Relaxed surfaces of AgCu4 (I4/m)

Miller indices refer to the conventional cell with roughly a = 5.8 Å, c = 3.7 Å. A slab's termination, or an adsorbate's site, needn't be the most stable one. Unless it was free, the lattice is the bulk crystal's, which may come from another functional.

A (121) slab (6 Ag and 24 Cu atoms), relaxed in r2SCAN:
30
Lattice="4.5428 0 0 2.209 6.5205 0 0 0 25.1614" pbc="T T F"
Ag 3.827 1.355 7.113
Cu 1.559 2.678 7.309
Cu 3.738 4.006 7.32
Cu 6.058 5.237 7.314
Cu 3.768 6.502 7.348
Cu 3.016 0.066 9.364
Cu 0.785 1.3 9.354
Cu 3.028 2.583 9.401
Ag 5.286 3.936 9.428
Cu 3.014 5.266 9.373
Ag 4.531 0.005 11.515
Cu 2.258 1.335 11.45
Cu 4.464 2.622 11.526
Cu 2.291 3.886 11.515
Cu 4.476 5.195 11.562
Ag 1.484 2.574 13.647
Cu 3.749 3.905 13.599
Cu 5.933 5.213 13.646
Cu 3.761 6.477 13.635
Cu 3.757 1.244 13.711
Ag 2.938 5.163 15.733
Cu 0.687 1.279 15.807
Cu 2.999 2.513 15.797
Cu 5.211 3.834 15.789
Cu 5.196 6.516 15.76
Cu 4.457 2.597 17.813
Cu 2.167 3.863 17.847
Cu 4.486 5.093 17.841
Cu 6.666 6.421 17.852
Ag 2.188 1.224 18.048

A (100) slab (5 Ag and 20 Cu atoms), relaxed in r2SCAN:
25
Lattice="3.6578 0 0 0 5.8808 0 0 0 28.4251" pbc="T T F"
Cu 0 3.405 7.426
Cu 1.829 1.89 7.96
Ag 0 0.031 8.134
Cu 1.829 4.147 8.929
Cu 0 2.314 9.554
Cu 1.829 0.531 10.105
Cu 0 4.765 10.669
Ag 1.829 2.942 11.29
Cu 0 1.124 11.835
Cu 1.829 5.327 12.385
Cu 0 3.504 13.081
Cu 1.829 1.806 13.667
Ag 0 0 14.213
Cu 1.829 4.075 14.758
Cu 0 2.377 15.344
Cu 1.829 0.553 16.04
Cu 0 4.757 16.59
Ag 1.829 2.938 17.135
Cu 0 1.116 17.756
Cu 1.829 5.349 18.32
Cu 0 3.567 18.872
Cu 1.829 1.734 19.496
Ag 0 5.85 20.291
Cu 1.829 3.991 20.465
Cu 0 2.476 20.999

A (110) slab (8 Ag and 32 Cu atoms), relaxed in r2SCAN:
40
Lattice="3.6578 0 0 0 8.3167 0 0 0 31.0334" pbc="T T F"
Ag 0 8.284 7.232
Cu 1.829 1.635 8.232
Cu 0 5.779 8.232
Cu 0 3.286 8.866
Cu 1.829 7.387 8.873
Cu 1.829 4.946 9.599
Cu 0 0.884 9.691
Cu 1.829 2.502 10.505
Cu 0 6.633 10.513
Ag 1.829 0 11.358
Ag 0 4.168 11.36
Cu 0 1.675 12.244
Cu 1.829 5.831 12.241
Cu 1.829 3.274 13.031
Cu 0 7.436 13.041
Cu 1.829 0.882 13.846
Cu 0 5.045 13.845
Cu 0 2.484 14.632
Cu 1.829 6.643 14.63
Ag 0 0 15.522
Ag 1.829 4.158 15.511
Cu 1.829 1.674 16.401
Cu 0 5.832 16.403
Cu 0 3.276 17.188
Cu 1.829 7.43 17.189
Cu 0 0.884 18.002
Cu 1.829 5.039 17.992
Cu 1.829 2.484 18.789
Cu 0 6.645 18.792
Ag 0 4.159 19.676
Ag 1.829 8.307 19.674
Cu 0 1.657 20.528
Cu 1.829 5.842 20.521
Cu 1.829 3.275 21.342
Cu 0 7.529 21.434
Cu 1.829 0.873 22.167
Cu 0 5.088 22.16
Cu 0 2.524 22.801
Cu 1.829 6.697 22.801
Ag 1.829 4.191 23.802

A (310) slab (6 Ag and 24 Cu atoms), relaxed in r2SCAN:
30
Lattice="3.6578 0 0 1.8289 9.2983 0 0 0 23.7795" pbc="T T F"
Ag 3.658 7.458 7.079
Cu 3.658 3.687 7.318
Cu 1.829 5.518 7.335
Cu 3.658 0.101 7.398
Cu 1.829 1.828 7.375
Cu 1.829 7.411 9.038
Cu 3.658 1.833 9.116
Cu 3.658 5.644 9.083
Cu 3.658 9.289 9.052
Ag 1.829 3.722 9.157
Cu 1.829 5.662 10.91
Cu 3.658 7.398 10.884
Cu 1.829 1.868 11.022
Cu 3.658 3.698 11.018
Ag 1.829 9.261 10.954
Cu 3.658 1.881 12.761
Cu 1.829 3.711 12.758
Ag 3.658 5.617 12.825
Cu 1.829 7.48 12.895
Cu 3.658 9.215 12.869
Ag 1.829 1.857 14.622
Cu 3.658 3.746 14.663
Cu 1.829 5.588 14.728
Cu 3.658 7.466 14.742
Cu 1.829 9.233 14.697
Cu 1.829 0.061 16.445
Cu 1.829 3.751 16.404
Cu 3.658 5.478 16.382
Cu 3.658 1.893 16.461
Ag 1.829 7.419 16.7

A (121) slab (4 Ag and 16 Cu atoms), relaxed in RPBE:
20
Lattice="4.6607 0 0 2.2742 6.6945 0 0 0 21.0612" pbc="T T F"
Ag 3.928 1.375 7.099
Cu 1.606 2.735 7.318
Cu 3.848 4.093 7.325
Cu 6.223 5.357 7.31
Cu 3.869 6.659 7.336
Cu 3.083 0.062 9.406
Cu 0.817 1.334 9.398
Cu 3.104 5.392 9.417
Cu 3.123 2.646 9.48
Ag 5.44 4.034 9.493
Ag 4.639 0.009 11.568
Cu 2.296 1.397 11.581
Cu 4.589 5.346 11.645
Cu 4.602 2.709 11.663
Cu 2.336 3.98 11.655
Cu 3.813 1.307 13.743
Cu 3.824 4.079 13.725
Cu 3.845 6.645 13.736
Cu 6.131 5.38 13.751
Ag 1.491 2.668 13.962

A (121) slab with H added as an adsorbate (8 Ag, 32 Cu and 1 H atoms), relaxed in RPBE with the first 20 atoms held:
41
Lattice="-2.3865 6.6945 0 -9.3215 0 0 0 0 21.0612" pbc="T T F"
Ag -5.394 1.375 5.849
Ag -0.733 1.375 5.849
Cu -7.716 2.735 6.068
Cu -3.055 2.735 6.068
Cu -10.134 4.093 6.075
Cu -5.473 4.093 6.075
Cu -7.759 5.357 6.06
Cu -3.098 5.357 6.06
Cu -10.113 6.659 6.086
Cu -5.453 6.659 6.086
Cu -8.505 1.334 8.148
Cu -3.844 1.334 8.148
Cu -6.239 0.062 8.156
Cu -1.578 0.062 8.156
Cu -6.199 2.646 8.23
Cu -1.538 2.646 8.23
Ag -8.542 4.034 8.243
Ag -3.881 4.034 8.243
Cu -10.878 5.392 8.167
Cu -6.217 5.392 8.167
Ag -4.653 0.01 10.338
Ag -0.01 0.012 10.316
Cu -7.012 1.395 10.329
Cu -2.353 1.4 10.314
Cu -9.384 2.697 10.43
Cu -4.712 2.703 10.413
Cu -6.979 3.981 10.398
Cu -2.331 3.996 10.428
Cu -9.38 5.345 10.39
Cu -4.719 5.342 10.389
Cu -5.494 1.302 12.498
Cu -0.846 1.308 12.534
Cu -10.145 4.079 12.469
Cu -5.511 4.053 12.456
Cu -7.831 5.37 12.498
Cu -3.179 5.398 12.546
Cu -10.092 6.642 12.472
Cu -5.477 6.64 12.539
Ag -7.83 2.655 12.7
Ag -3.176 2.692 12.69
H -1.585 0.001 13.426

A (121) slab with H added as an adsorbate (8 Ag, 32 Cu and 1 H atoms), relaxed in RPBE with the first 20 atoms held:
41
Lattice="-2.3865 6.6945 0 -9.3215 0 0 0 0 21.0612" pbc="T T F"
Ag -5.394 1.375 5.849
Ag -0.733 1.375 5.849
Cu -7.716 2.735 6.068
Cu -3.055 2.735 6.068
Cu -10.134 4.093 6.075
Cu -5.473 4.093 6.075
Cu -7.759 5.357 6.06
Cu -3.098 5.357 6.06
Cu -10.113 6.659 6.086
Cu -5.453 6.659 6.086
Cu -8.505 1.334 8.148
Cu -3.844 1.334 8.148
Cu -6.239 0.062 8.156
Cu -1.578 0.062 8.156
Cu -6.199 2.646 8.23
Cu -1.538 2.646 8.23
Ag -8.542 4.034 8.243
Ag -3.881 4.034 8.243
Cu -10.878 5.392 8.167
Cu -6.217 5.392 8.167
Ag -4.662 0.009 10.33
Ag -0.018 0.004 10.33
Cu -7.013 1.396 10.329
Cu -2.35 1.388 10.342
Cu -9.367 2.714 10.407
Cu -4.711 2.72 10.43
Cu -6.964 3.982 10.42
Cu -2.323 3.986 10.414
Cu -9.381 5.353 10.396
Cu -4.722 5.353 10.356
Cu -5.499 1.31 12.487
Cu -0.803 1.342 12.487
Cu -10.148 4.085 12.471
Cu -5.471 4.095 12.507
Cu -7.872 5.389 12.5
Cu -3.178 5.39 12.546
Cu -5.456 6.644 12.519
Cu -10.136 6.654 12.489
Ag -3.143 2.645 12.699
Ag -7.805 2.686 12.706
H -4.694 5.368 13.432

A (121) slab with H added as an adsorbate (8 Ag, 32 Cu and 1 H atoms), relaxed in RPBE with the first 20 atoms held:
41
Lattice="-2.3865 6.6945 0 -9.3215 0 0 0 0 21.0612" pbc="T T F"
Ag -5.394 1.375 5.849
Ag -0.733 1.375 5.849
Cu -7.716 2.735 6.068
Cu -3.055 2.735 6.068
Cu -10.134 4.093 6.075
Cu -5.473 4.093 6.075
Cu -7.759 5.357 6.06
Cu -3.098 5.357 6.06
Cu -10.113 6.659 6.086
Cu -5.453 6.659 6.086
Cu -8.505 1.334 8.148
Cu -3.844 1.334 8.148
Cu -6.239 0.062 8.156
Cu -1.578 0.062 8.156
Cu -6.199 2.646 8.23
Cu -1.538 2.646 8.23
Ag -8.542 4.034 8.243
Ag -3.881 4.034 8.243
Cu -10.878 5.392 8.167
Cu -6.217 5.392 8.167
Ag -4.664 0.001 10.314
Ag -0.004 0 10.293
Cu -7.012 1.379 10.347
Cu -2.333 1.38 10.349
Cu -9.36 2.688 10.419
Cu -4.702 2.697 10.41
Cu -6.966 3.97 10.399
Cu -2.311 3.977 10.415
Cu -9.383 5.348 10.415
Cu -4.701 5.336 10.418
Cu -5.495 1.277 12.494
Cu -0.804 1.275 12.539
Cu -10.125 4.024 12.467
Cu -5.461 4.069 12.474
Cu -7.844 5.373 12.496
Cu -3.166 5.379 12.547
Cu -10.15 6.622 12.546
Cu -5.492 6.631 12.49
Ag -3.152 2.649 12.692
Ag -7.781 2.679 12.707
H -11.695 6.677 13.413

A (121) slab with OH added as an adsorbate (8 Ag, 32 Cu, 1 H and 1 O atoms), relaxed in RPBE with the first 20 atoms held:
42
Lattice="-2.3865 6.6945 0 -9.3215 0 0 0 0 21.0612" pbc="T T F"
Ag -5.394 1.375 5.849
Ag -0.733 1.375 5.849
Cu -7.716 2.735 6.068
Cu -3.055 2.735 6.068
Cu -10.134 4.093 6.075
Cu -5.473 4.093 6.075
Cu -7.759 5.357 6.06
Cu -3.098 5.357 6.06
Cu -10.113 6.659 6.086
Cu -5.453 6.659 6.086
Cu -8.505 1.334 8.148
Cu -3.844 1.334 8.148
Cu -6.239 0.062 8.156
Cu -1.578 0.062 8.156
Cu -6.199 2.646 8.23
Cu -1.538 2.646 8.23
Ag -8.542 4.034 8.243
Ag -3.881 4.034 8.243
Cu -10.878 5.392 8.167
Cu -6.217 5.392 8.167
Ag -0.011 0.002 10.294
Cu -7.01 1.387 10.319
Cu -2.354 1.363 10.35
Cu -9.367 2.705 10.396
Cu -4.708 2.718 10.432
Cu -6.966 3.984 10.416
Cu -2.303 3.969 10.377
Cu -9.358 5.341 10.43
Cu -4.72 5.331 10.416
Ag -7.045 6.683 10.354
Cu -5.538 1.354 12.45
Cu -2.976 0.004 12.522
Cu -0.809 1.3 12.486
Cu -5.431 3.981 12.52
Cu -10.166 4.062 12.47
Cu -3.108 5.36 12.461
Cu -10.172 6.662 12.481
Cu -7.99 5.406 12.589
Ag -7.859 2.654 12.668
Ag -3.125 2.66 12.694
O -6.317 5.367 13.784
H -6.268 5.378 14.754

A (121) slab with OH added as an adsorbate (8 Ag, 32 Cu, 1 H and 1 O atoms), relaxed in RPBE with the first 20 atoms held:
42
Lattice="-2.3865 6.6945 0 -9.3215 0 0 0 0 21.0612" pbc="T T F"
Ag -5.394 1.375 5.849
Ag -0.733 1.375 5.849
Cu -7.716 2.735 6.068
Cu -3.055 2.735 6.068
Cu -10.134 4.093 6.075
Cu -5.473 4.093 6.075
Cu -7.759 5.357 6.06
Cu -3.098 5.357 6.06
Cu -10.113 6.659 6.086
Cu -5.453 6.659 6.086
Cu -8.505 1.334 8.148
Cu -3.844 1.334 8.148
Cu -6.239 0.062 8.156
Cu -1.578 0.062 8.156
Cu -6.199 2.646 8.23
Cu -1.538 2.646 8.23
Ag -8.542 4.034 8.243
Ag -3.881 4.034 8.243
Cu -10.878 5.392 8.167
Cu -6.217 5.392 8.167
Cu -7.01 1.364 10.339
Cu -2.331 1.382 10.35
Ag -7.047 6.689 10.295
Ag 0 0 10.365
Cu -9.368 2.682 10.399
Cu -4.706 2.687 10.392
Cu -6.961 3.959 10.374
Cu -2.324 3.986 10.417
Cu -4.697 5.334 10.419
Cu -9.381 5.355 10.405
Cu -10.115 4.015 12.433
Cu -5.469 1.279 12.48
Cu -0.887 1.383 12.541
Cu -5.492 4.057 12.464
Cu -7.799 5.343 12.476
Cu -5.527 6.638 12.465
Cu -3.253 5.327 12.563
Cu -10.003 6.59 12.563
Ag -7.775 2.668 12.662
Ag -3.193 2.661 12.691
O -9.274 0.022 13.809
H -11.692 6.689 14.78

A (121) slab with OH added as an adsorbate (8 Ag, 32 Cu, 1 H and 1 O atoms), relaxed in RPBE with the first 20 atoms held:
42
Lattice="-2.3865 6.6945 0 -9.3215 0 0 0 0 21.0612" pbc="T T F"
Ag -5.394 1.375 5.849
Ag -0.733 1.375 5.849
Cu -7.716 2.735 6.068
Cu -3.055 2.735 6.068
Cu -10.134 4.093 6.075
Cu -5.473 4.093 6.075
Cu -7.759 5.357 6.06
Cu -3.098 5.357 6.06
Cu -10.113 6.659 6.086
Cu -5.453 6.659 6.086
Cu -8.505 1.334 8.148
Cu -3.844 1.334 8.148
Cu -6.239 0.062 8.156
Cu -1.578 0.062 8.156
Cu -6.199 2.646 8.23
Cu -1.538 2.646 8.23
Ag -8.542 4.034 8.243
Ag -3.881 4.034 8.243
Cu -10.878 5.392 8.167
Cu -6.217 5.392 8.167
Cu -7.016 1.381 10.314
Cu -2.358 1.375 10.338
Ag -7.043 6.694 10.325
Ag -2.411 6.684 10.331
Cu -9.368 2.7 10.387
Cu -4.722 2.715 10.424
Cu -6.963 3.97 10.425
Cu -2.324 3.987 10.413
Cu -9.383 5.348 10.376
Cu -4.716 5.329 10.433
Cu -5.51 1.296 12.48
Cu -0.813 1.353 12.455
Cu -5.534 3.995 12.533
Cu -10.125 4.061 12.458
Cu -7.893 5.361 12.469
Cu -10.108 6.644 12.473
Cu -5.541 6.689 12.538
Cu -3.038 5.393 12.593
Ag -7.832 2.646 12.708
Ag -3.142 2.653 12.667
O -4.673 5.356 13.859
H -4.714 5.377 14.829
